Sr4P2HBr (R-3m)

Sr4P2HBr was derived from Sr4N2HBr (R-3m; itself a constructed crystal) by replacing N by P.

The geometry is from r2SCAN (500 eV cutoff) under symmetry constraints. Single-point runs followed with the hybrid HSE06 and the hybrid DD-PBE0. Values from PBEsol follow a separate relaxation.

Computing times, on virtual CPUs of a shared AMD EPYC server
Method | k-points | One run
r2SCAN | 7×7×7 | 58 s on 1 CPU
PBEsol | 7×7×7 | 39 s on 1 CPU
DD-PBE0 | 4×4×4 | 30 s on 2 CPUs
HSE06 | 4×4×4 | 31 s on 2 CPUs
One run is the wall time to compute the 8-atom cell from scratch, at fixed geometry with those k-points, plus any analysis of its bands, orbitals and charges, which differs between methods. One run of DD-PBE0 leaves out the run for its permittivity. Semilocal runs correct the energies, forces and stresses of HSE06 for a coarse k-mesh, and a single run's time leaves them out.

The formation energy's elemental references include the Br2 molecule and orthorhombic P. DD-PBE0 is a dielectric-dependent global hybrid on PBE, whose share of exact exchange is 1/ε∞. By the cell's electronic permittivity in r2SCAN, 1/ε∞ is 19.3%. The HSE06 k-mesh is coarse, which can put its gap about 0.05 eV off.

data_Sr4P2HBr
_symmetry_space_group_name_H-M 'R-3m'
_symmetry_Int_Tables_number 166
_cell_length_a 4.435
_cell_length_b 4.435
_cell_length_c 41.146
_cell_angle_alpha 90
_cell_angle_beta 90
_cell_angle_gamma 120
loop_
_atom_site_label
_atom_site_fract_x
_atom_site_fract_y
_atom_site_fract_z
H1 0 0 0
P1 0 0 0.257
Br1 0 0 0.5
Sr1 0 0 0.114
Sr2 0 0 0.3722

Property | Method and value
Band gap (eV) | r2SCAN gives 1.90, HSE06 gives 2.28, PBEsol gives 1.48, DD-PBE0 gives 2.65
Formation energy (eV/atom) | r2SCAN gives −1.421, PBEsol gives −1.236
Volume per atom (Å³) | r2SCAN gives 29.21, PBEsol gives 27.94
Mean static permittivity | r2SCAN gives 16.3, PBEsol gives 16.8
Bulk modulus (GPa) | PBEsol gives 29
Harmonic-mean electron mass (m_e) | r2SCAN gives 0.707, HSE06 gives 0.649, PBEsol gives 0.734
Harmonic-mean hole mass (m_e) | HSE06 gives 0.96
Mean electronic permittivity | r2SCAN gives 5.18, PBEsol gives 6.12
Shear modulus (GPa) | PBEsol gives 18
Debye temperature from elasticity (K) | PBEsol gives 244

In r2SCAN the gap is indirect; the valence edge is mainly P p; the conduction edge is mainly Sr d.

At 0 K, r2SCAN finds no imaginary vibration at the zone centre.